Relaxed point defects in GeRh5Ga4 (R-3m)

Each is one defect in a periodic cell, named by the atoms that it adds and removes. Nearby atoms may have rearranged, and its site needn't be the most stable one. Unless it was free, the lattice is the bulk crystal's, which may come from another functional.

One interstitial H atom (Ga12Ge3HRh15), relaxed in r2SCAN with the lattice free:
31
Lattice="-0.3571 -2.5963 8.7731 -0.5362 -9.9 8.9103 5.3586 -23.2971 17.6714" pbc="T T T"
Ga -0.168 -2.552 3.534
Ga 1.689 -8.602 7.024
Rh -0.444 -5.007 9.665
Ga 1.558 -11.075 10.633
Rh -0.574 -9.889 11.431
Rh 1.471 -13.531 11.489
Rh 1.382 -11.134 13.229
Ga 3.403 -17.208 14.137
Ga 1.309 -13.593 14.141
Rh 1.232 -16.043 15.099
Rh 3.322 -17.248 16.771
Rh 1.248 -13.635 16.775
Ge 3.26 -19.687 17.672
Ge 1.166 -16.07 17.679
Rh 3.184 -22.123 18.574
Rh 1.096 -18.522 18.551
Rh 3.175 -19.7 20.263
H 4.126 -23.971 21.213
Ga 3.025 -22.114 21.221
Ga 0.982 -18.58 21.22
Rh 2.906 -24.672 22.183
Rh 5.043 -25.834 23.832
Rh 2.954 -22.251 23.844
Ga 4.95 -28.281 24.702
Ga 2.874 -24.695 24.733
Rh 4.884 -30.721 25.685
Ge 4.982 -25.871 26.409
Ga 4.816 -30.747 28.313
Ga 2.707 -27.184 28.272
Rh 4.68 -30.867 30.905
Ga 4.623 -33.272 31.867
